Relaxed surfaces of Ni2HfSb (P63/mmc)

Miller indices refer to the conventional cell with roughly a = 4.2 Å, c = 8.2 Å. A slab's termination, or an adsorbate's site, needn't be the most stable one. Unless it was free, the lattice is the bulk crystal's, which may come from another functional.

A (10-12) slab (8 Hf, 16 Ni and 8 Sb atoms), relaxed in RPBE:
32
Lattice="4.2514 0 0 0 11.1381 0 0 0 25.8969" pbc="T T F"
Ni 2.126 3.013 7.858
Sb 0 5.99 8.224
Sb 2.126 0.521 8.387
Ni 2.126 7.555 8.629
Hf 0 9.16 8.654
Ni 2.126 4.994 9.337
Hf 0 2.965 9.363
Ni 0 0.361 10.109
Ni 2.126 9.666 10.133
Ni 0 5.24 11.029
Hf 2.126 7.033 11.099
Sb 2.126 3.83 11.614
Sb 0 9.409 11.66
Ni 0 2.341 11.881
Hf 2.126 0.638 11.972
Ni 0 7.107 12.806
Ni 2.126 9.268 13.091
Hf 0 4.599 13.925
Ni 2.126 2.897 14.016
Sb 2.126 6.966 14.236
Sb 0 1.407 14.283
Hf 0 9.342 14.798
Ni 2.126 11.136 14.867
Ni 2.126 4.877 15.787
Ni 0 6.71 15.764
Hf 2.126 2.272 16.534
Ni 0 0.244 16.56
Hf 2.126 7.215 17.243
Ni 0 8.82 17.268
Sb 0 4.716 17.509
Sb 2.126 10.386 17.672
Ni 0 2.224 18.038

A (10-12) slab with H added as an adsorbate (1 H, 16 Hf, 32 Ni and 16 Sb atoms), relaxed in RPBE with the first 32 atoms held:
65
Lattice="8.5027 0 0 0 11.1381 0 0 0 25.8969" pbc="T T F"
Ni 2.126 3.013 6.608
Ni 6.377 3.013 6.608
Sb 0 5.99 6.974
Sb 4.251 5.99 6.974
Sb 2.126 0.521 7.137
Sb 6.377 0.521 7.137
Ni 2.126 7.555 7.379
Ni 6.377 7.555 7.379
Hf 0 9.16 7.404
Hf 4.251 9.16 7.404
Hf 0 2.965 8.113
Hf 4.251 2.965 8.113
Ni 2.126 4.994 8.087
Ni 6.377 4.994 8.087
Ni 0 0.361 8.859
Ni 4.251 0.361 8.859
Ni 2.126 9.666 8.883
Ni 6.377 9.666 8.883
Ni 0 5.24 9.779
Ni 4.251 5.24 9.779
Hf 2.126 7.033 9.849
Hf 6.377 7.033 9.849
Sb 2.126 3.83 10.364
Sb 6.377 3.83 10.364
Sb 0 9.409 10.41
Sb 4.251 9.409 10.41
Ni 0 2.341 10.631
Ni 4.251 2.341 10.631
Hf 2.126 0.638 10.722
Hf 6.377 0.638 10.722
Ni 0 7.107 11.556
Ni 4.251 7.107 11.556
Ni 2.137 9.259 11.839
Ni 6.366 9.259 11.839
Hf 0 4.588 12.649
Hf 4.251 4.6 12.679
Ni 2.125 2.885 12.758
Ni 6.378 2.885 12.758
Sb 0 1.402 13.035
Sb 4.251 1.407 13.025
Sb 2.151 6.981 13.011
Sb 6.352 6.981 13.011
Hf 0 9.35 13.532
Ni 2.133 0.003 13.589
Ni 6.37 0.003 13.589
Hf 4.251 9.327 13.597
Ni 0 6.692 14.41
Ni 2.125 4.864 14.521
Ni 6.378 4.864 14.521
Ni 4.251 6.684 14.573
Ni 0 0.194 15.288
Ni 4.251 0.271 15.313
Hf 2.122 2.267 15.279
Hf 6.381 2.267 15.279
Hf 1.994 7.146 16.067
Hf 6.509 7.146 16.067
Ni 4.251 8.736 16.062
Ni 0 8.78 16.137
Sb 0 4.645 16.197
Sb 4.251 4.707 16.268
Sb 2.136 10.352 16.307
Sb 6.366 10.352 16.307
Ni 0 2.166 16.782
Ni 4.251 2.231 16.789
H 0 7.652 17.262

A (10-12) slab with H added as an adsorbate (1 H, 16 Hf, 32 Ni and 16 Sb atoms), relaxed in RPBE with the first 32 atoms held:
65
Lattice="8.5027 0 0 0 11.1381 0 0 0 25.8969" pbc="T T F"
Ni 2.126 3.013 6.608
Ni 6.377 3.013 6.608
Sb 0 5.99 6.974
Sb 4.251 5.99 6.974
Sb 2.126 0.521 7.137
Sb 6.377 0.521 7.137
Ni 2.126 7.555 7.379
Ni 6.377 7.555 7.379
Hf 0 9.16 7.404
Hf 4.251 9.16 7.404
Hf 0 2.965 8.113
Hf 4.251 2.965 8.113
Ni 2.126 4.994 8.087
Ni 6.377 4.994 8.087
Ni 0 0.361 8.859
Ni 4.251 0.361 8.859
Ni 2.126 9.666 8.883
Ni 6.377 9.666 8.883
Ni 0 5.24 9.779
Ni 4.251 5.24 9.779
Hf 2.126 7.033 9.849
Hf 6.377 7.033 9.849
Sb 2.126 3.83 10.364
Sb 6.377 3.83 10.364
Sb 0 9.409 10.41
Sb 4.251 9.409 10.41
Ni 0 2.341 10.631
Ni 4.251 2.341 10.631
Hf 2.126 0.638 10.722
Hf 6.377 0.638 10.722
Ni 0 7.107 11.556
Ni 4.251 7.107 11.556
Ni 2.128 9.261 11.842
Ni 6.374 9.263 11.839
Hf 0 4.59 12.659
Hf 4.248 4.597 12.67
Ni 2.126 2.879 12.757
Ni 6.379 2.876 12.754
Sb 0.003 1.4 13.03
Sb 4.251 1.404 13.024
Sb 2.136 6.983 13.013
Sb 6.367 6.973 12.995
Ni 2.134 0.001 13.593
Ni 6.379 0.01 13.588
Hf 4.257 9.329 13.576
Hf 8.495 9.346 13.571
Ni 2.119 4.859 14.515
Ni 6.371 4.855 14.507
Ni 0 6.696 14.457
Ni 4.26 6.682 14.529
Ni 0.017 0.233 15.3
Ni 4.277 0.272 15.316
Hf 2.129 2.275 15.281
Hf 6.386 2.268 15.281
Hf 6.425 7.146 16.025
Ni 4.233 8.753 16.036
Hf 2.031 7.128 16.092
Sb 8.493 4.665 16.209
Ni 8.488 8.714 16.179
Sb 4.245 4.709 16.257
Sb 6.391 10.315 16.268
Sb 2.143 10.36 16.275
Ni 0.005 2.19 16.792
Ni 4.249 2.231 16.789
H 0.56 7.838 17.411

A (10-12) slab with H added as an adsorbate (1 H, 16 Hf, 32 Ni and 16 Sb atoms), relaxed in RPBE with the first 32 atoms held:
65
Lattice="8.5027 0 0 0 11.1381 0 0 0 25.8969" pbc="T T F"
Ni 2.126 3.013 6.608
Ni 6.377 3.013 6.608
Sb 0 5.99 6.974
Sb 4.251 5.99 6.974
Sb 2.126 0.521 7.137
Sb 6.377 0.521 7.137
Ni 2.126 7.555 7.379
Ni 6.377 7.555 7.379
Hf 0 9.16 7.404
Hf 4.251 9.16 7.404
Hf 0 2.965 8.113
Hf 4.251 2.965 8.113
Ni 2.126 4.994 8.087
Ni 6.377 4.994 8.087
Ni 0 0.361 8.859
Ni 4.251 0.361 8.859
Ni 2.126 9.666 8.883
Ni 6.377 9.666 8.883
Ni 0 5.24 9.779
Ni 4.251 5.24 9.779
Hf 2.126 7.033 9.849
Hf 6.377 7.033 9.849
Sb 2.126 3.83 10.364
Sb 6.377 3.83 10.364
Sb 0 9.409 10.41
Sb 4.251 9.409 10.41
Ni 0 2.341 10.631
Ni 4.251 2.341 10.631
Hf 2.126 0.638 10.722
Hf 6.377 0.638 10.722
Ni 0 7.107 11.556
Ni 4.251 7.107 11.556
Ni 2.126 9.261 11.829
Ni 6.377 9.281 11.849
Ni 2.126 2.889 12.713
Hf 4.257 4.59 12.67
Hf 8.497 4.59 12.67
Ni 6.377 2.884 12.801
Sb 2.126 6.966 12.975
Sb 6.377 6.97 12.98
Sb 4.261 1.415 13.05
Sb 8.494 1.415 13.05
Hf 0.003 9.355 13.55
Hf 4.248 9.355 13.55
Ni 2.126 0.001 13.582
Ni 6.377 0.014 13.648
Ni 2.126 4.867 14.501
Ni 6.377 4.854 14.528
Ni 0.002 6.711 14.483
Ni 4.249 6.711 14.483
Ni 4.277 0.269 15.338
Ni 8.477 0.269 15.338
Hf 2.126 2.254 15.307
Hf 6.377 2.271 15.406
Hf 2.126 7.164 15.983
Hf 6.377 7.17 15.99
Ni 4.265 8.786 16.008
Ni 8.489 8.786 16.008
Sb 4.259 4.728 16.228
Sb 8.495 4.728 16.228
Sb 2.126 10.312 16.283
Sb 6.377 10.338 16.415
Ni 0.193 2.285 16.861
Ni 4.058 2.285 16.861
H 2.126 2.372 17.314

A (10-12) slab with S added as an adsorbate (16 Hf, 32 Ni, 1 S and 16 Sb atoms), relaxed in RPBE with the first 32 atoms held:
65
Lattice="8.5027 0 0 0 11.1381 0 0 0 25.8969" pbc="T T F"
Ni 2.126 3.013 6.608
Ni 6.377 3.013 6.608
Sb 0 5.99 6.974
Sb 4.251 5.99 6.974
Sb 2.126 0.521 7.137
Sb 6.377 0.521 7.137
Ni 2.126 7.555 7.379
Ni 6.377 7.555 7.379
Hf 0 9.16 7.404
Hf 4.251 9.16 7.404
Hf 0 2.965 8.113
Hf 4.251 2.965 8.113
Ni 2.126 4.994 8.087
Ni 6.377 4.994 8.087
Ni 0 0.361 8.859
Ni 4.251 0.361 8.859
Ni 2.126 9.666 8.883
Ni 6.377 9.666 8.883
Ni 0 5.24 9.779
Ni 4.251 5.24 9.779
Hf 2.126 7.033 9.849
Hf 6.377 7.033 9.849
Sb 2.126 3.83 10.364
Sb 6.377 3.83 10.364
Sb 0 9.409 10.41
Sb 4.251 9.409 10.41
Ni 0 2.341 10.631
Ni 4.251 2.341 10.631
Hf 2.126 0.638 10.722
Hf 6.377 0.638 10.722
Ni 0 7.107 11.556
Ni 4.251 7.107 11.556
Ni 2.147 9.238 11.847
Ni 6.356 9.238 11.847
Hf 0 4.599 12.643
Hf 4.251 4.605 12.686
Ni 2.127 2.885 12.753
Ni 6.375 2.885 12.753
Sb 0 1.4 13.021
Sb 4.252 1.401 13.001
Sb 2.152 6.976 13.047
Sb 6.35 6.976 13.047
Hf 0 9.364 13.503
Ni 2.14 0.003 13.581
Ni 6.363 0.003 13.581
Hf 4.251 9.32 13.613
Ni 0 6.717 14.448
Ni 2.13 4.853 14.531
Ni 6.372 4.853 14.531
Ni 4.252 6.683 14.611
Ni 0 0.214 15.277
Ni 4.251 0.295 15.29
Hf 2.16 2.245 15.272
Hf 6.342 2.245 15.272
Sb 0 4.508 16.041
Ni 4.251 8.723 16.092
Ni 0 8.852 16.055
Hf 1.933 7.138 16.211
Hf 6.57 7.138 16.212
Sb 4.251 4.696 16.262
Sb 2.157 10.364 16.287
Sb 6.346 10.364 16.287
Ni 0 2.113 16.776
Ni 4.251 2.223 16.823
S 0.001 7.433 17.887

A (10-12) slab with S added as an adsorbate (16 Hf, 32 Ni, 1 S and 16 Sb atoms), relaxed in RPBE with the first 32 atoms held:
65
Lattice="8.5027 0 0 0 11.1381 0 0 0 25.8969" pbc="T T F"
Ni 2.126 3.013 6.608
Ni 6.377 3.013 6.608
Sb 0 5.99 6.974
Sb 4.251 5.99 6.974
Sb 2.126 0.521 7.137
Sb 6.377 0.521 7.137
Ni 2.126 7.555 7.379
Ni 6.377 7.555 7.379
Hf 0 9.16 7.404
Hf 4.251 9.16 7.404
Hf 0 2.965 8.113
Hf 4.251 2.965 8.113
Ni 2.126 4.994 8.087
Ni 6.377 4.994 8.087
Ni 0 0.361 8.859
Ni 4.251 0.361 8.859
Ni 2.126 9.666 8.883
Ni 6.377 9.666 8.883
Ni 0 5.24 9.779
Ni 4.251 5.24 9.779
Hf 2.126 7.033 9.849
Hf 6.377 7.033 9.849
Sb 2.126 3.83 10.364
Sb 6.377 3.83 10.364
Sb 0 9.409 10.41
Sb 4.251 9.409 10.41
Ni 0 2.341 10.631
Ni 4.251 2.341 10.631
Hf 2.126 0.638 10.722
Hf 6.377 0.638 10.722
Ni 0 7.107 11.556
Ni 4.251 7.107 11.556
Ni 6.377 9.264 11.839
Ni 2.126 9.295 11.859
Ni 2.126 2.881 12.715
Hf 0.001 4.594 12.658
Hf 4.25 4.594 12.658
Ni 6.377 2.883 12.782
Sb 2.126 6.975 12.982
Sb 6.377 6.958 12.98
Sb 4.254 1.422 13.052
Sb 8.5 1.422 13.052
Hf 4.272 9.349 13.548
Hf 8.482 9.349 13.548
Ni 2.126 0.018 13.638
Ni 6.377 0.014 13.603
Ni 6.377 4.845 14.504
Ni 2.126 4.859 14.516
Ni 0.004 6.707 14.499
Ni 4.248 6.707 14.499
Ni 4.293 0.234 15.316
Ni 8.462 0.234 15.316
Hf 2.126 2.307 15.313
Hf 6.377 2.26 15.355
Hf 2.126 7.059 16.013
Hf 6.378 7.131 16.002
Ni 4.268 8.766 16.024
Ni 8.487 8.767 16.023
Sb 4.304 4.664 16.221
Sb 8.449 4.664 16.22
Sb 2.126 10.195 16.172
Sb 6.377 10.32 16.413
Ni 0.191 2.23 16.904
Ni 4.061 2.23 16.903
S 2.126 1.479 17.79
